SrMnSnSb (Cmcm)

SrMnSnSb was derived from BaCuSnSb (Cmcm; itself a constructed crystal) by replacing Cu by Mn, then replacing Ba by Sr.

How was it computed?
The DFT code relaxed the cell in r2SCAN, with the DFT code's soft PAW datasets, plane waves to 500 eV, Gaussian smearing of 0.1 eV. A copy was also relaxed with the hybrid HSE06 and PBEsol.

Computing times, on virtual CPUs of a shared AMD EPYC server
Method | k-points | One run
r2SCAN | 7×7×7 | 2.7 min on 2 CPUs
PBEsol | 7×7×7 | 2 min on 1 CPU
r2SCAN (second run) | 7×7×7 | 74 s on 2 CPUs
HSE06 | 6×6×6 | 65 s on 16 CPUs
HISS | 6×6×6 | 74 s on 16 CPUs
PBEsol+DMFT (w2dynamics) | 8×6×8 | not given
One run is the wall time to compute the 8-atom cell from scratch, at fixed geometry with those k-points, plus any analysis of its bands, orbitals and charges, which differs between methods. DMFT's k-points and times are for primitive cells, which can have fewer atoms, and one run covers its bands and all the iterations of its loop.

r2SCAN tends to overstate a metal's moments. The formation energy's elemental references include antiferromagnetic fcc Mn. HSE06 tends to make a metal's bands too wide and its moments too large, so a GGA is often nearer to measurement. Bulk SrMnSnSb was computed with parallel spins. At its relaxed geometry under PBEsol, the lower of two antiparallel starts ends about 30 meV per magnetic atom higher, and no other order was tried. That test may not hold for r2SCAN, which finds much larger moments.

Where are the atoms?
data_SrMnSnSb
_symmetry_space_group_name_H-M 'Cmcm'
_symmetry_Int_Tables_number 63
_cell_length_a 4.784
_cell_length_b 18.156
_cell_length_c 5.284
_cell_angle_alpha 90
_cell_angle_beta 90
_cell_angle_gamma 90
loop_
_atom_site_label
_atom_site_fract_x
_atom_site_fract_y
_atom_site_fract_z
Mn1 0 0.3163 0.25
Sn1 0 0.7431 0.25
Sb1 0 0.466 0.25
Sr1 0 0.1022 0.25

What is known of its stability?
At 0 K, r2SCAN finds no imaginary vibration at the zone centre.

What does the calculation predict?
Property | r2SCAN | HSE06 | PBEsol
Formation energy (eV/atom) | −0.487 | −0.452 | −0.321
Spin moment per atom (μB) | 1.06 | 1.12 | 0.68
Volume per atom (Å³) | 28.68 | 29.45 | 25.91
Bulk modulus (GPa) | n/a | n/a | 53

It has no band gap in r2SCAN. It has none in HSE06 or HISS either. Dynamical mean-field theory (PBEsol+DMFT in w2dynamics; U = 6 eV and J = 0.76 eV on Mn d; a static U of 2 eV on Sb p) describes the paramagnet at 600 K. Such results depend on U and J, and some true Mott insulators stay metals. The paramagnet is a bad metal, in which d electrons of Mn scatter too strongly to form quasiparticles, so it has no mass enhancement. It has unscreened d moments of up to 3.5 μB.